Relaxed structures from a DFT study of the reaction GaCl(g) → GaCl* (adsorption of a growth species) on clean GaAs(001)-β2(2×4)

They can include metastable forms and reference structures, such as a clean host or a free molecule. Learned potentials proposed many of the starting structures, and made any amorphous part.

A slab (As56ClGa45H24), relaxed in r2SCAN+rVV10 with the first 56 atoms held:
126
Lattice="15.9741 0 0 0 15.9741 0 0 0 25" pbc="T T F"
H 0.833 0 6
H 3.16 0 6
H 7.154 0 6
H 8.82 0 6
H 11.147 0 6
H 15.141 0 6
H 3.16 3.994 6
H 4.827 3.994 6
H 7.154 3.994 6
H 11.147 3.994 6
H 12.814 3.994 6
H 15.141 3.994 6
H 0.833 7.987 6
H 3.16 7.987 6
H 7.154 7.987 6
H 8.82 7.987 6
H 11.147 7.987 6
H 15.141 7.987 6
H 3.16 11.981 6
H 4.827 11.981 6
H 7.154 11.981 6
H 11.147 11.981 6
H 12.814 11.981 6
H 15.141 11.981 6
As 1.997 0 6.994
As 5.99 0 6.994
As 9.984 0 6.994
As 13.977 0 6.994
As 1.997 3.994 6.994
As 5.99 3.994 6.994
As 9.984 3.994 6.994
As 13.977 3.994 6.994
As 1.997 7.987 6.994
As 5.99 7.987 6.994
As 9.984 7.987 6.994
As 13.977 7.987 6.994
As 1.997 11.981 6.994
As 5.99 11.981 6.994
As 9.984 11.981 6.994
As 13.977 11.981 6.994
Ga 1.997 1.997 8.406
Ga 5.99 1.997 8.406
Ga 9.984 1.997 8.406
Ga 13.977 1.997 8.406
Ga 1.997 5.99 8.406
Ga 5.99 5.99 8.406
Ga 9.984 5.99 8.406
Ga 13.977 5.99 8.406
Ga 1.997 9.984 8.406
Ga 5.99 9.984 8.406
Ga 9.984 9.984 8.406
Ga 13.977 9.984 8.406
Ga 1.997 13.977 8.406
Ga 5.99 13.977 8.406
Ga 9.984 13.977 8.406
Ga 13.977 13.977 8.406
As 4.016 2.009 9.806
As 11.975 1.964 9.773
As 0.04 2.066 9.765
As 8.005 2.078 9.806
As 8.005 5.911 9.809
As 4.017 5.976 9.804
As 4.016 9.987 9.806
As 11.974 9.961 9.771
As 0.039 10.069 9.766
As 8.005 10.061 9.807
As 8.004 13.895 9.807
As 4.015 13.962 9.808
As 15.968 5.948 9.878
As 12.036 5.996 9.889
As 15.955 13.936 9.894
As 12.046 13.983 9.907
Ga 4.077 0 11.148
Ga 8.05 -0.001 11.074
Ga 8.043 7.986 11.086
Ga 15.786 0.091 11.177
Ga 4.077 7.978 11.153
Ga 12.289 8.051 11.22
Ga 15.862 8.081 11.152
Ga 12.332 0.072 11.25
Ga 0.036 3.924 11.338
Ga 12.163 3.911 11.263
Ga 4.106 3.995 11.286
Ga 12.203 11.888 11.292
Ga 4.099 11.972 11.283
Ga 8.041 3.993 11.354
Ga 15.922 11.916 11.366
Ga 8.043 11.977 11.352
As 10.142 0.003 12.429
As 1.983 7.979 12.437
As 10.136 7.993 12.445
As 1.951 15.972 12.444
As 6.082 -0.001 12.465
As 6.075 7.979 12.474
As 14.082 0.705 12.839
As 14.051 3.326 12.771
As 2.124 3.993 12.751
As 6.057 3.998 12.847
As 10.077 3.989 12.785
As 14.078 8.675 12.78
As 14.039 11.297 12.837
As 2.091 11.969 12.761
As 6.054 11.972 12.846
As 10.076 11.972 12.781
Ga 14.409 6.008 13.405
Ga 2.656 1.849 13.807
Ga 9.454 1.845 13.822
Ga 9.442 6.134 13.817
Ga 2.664 9.825 13.821
Ga 9.443 9.841 13.833
Ga 2.666 14.118 13.8
Ga 9.461 14.121 13.809
Ga 2.344 6.139 13.994
Ga 6.063 1.798 14.097
Ga 6.01 6.193 14.122
Ga 6.047 9.77 14.114
Ga 6.067 14.174 14.096
Cl 0.219 6.065 15.103
As 4.114 1.251 15.596
As 8.005 1.251 15.617
As 4.075 6.703 15.605
As 7.993 6.72 15.61
As 4.1 9.213 15.619
As 7.998 9.232 15.626
As 4.116 14.718 15.594
As 8.013 14.714 15.609
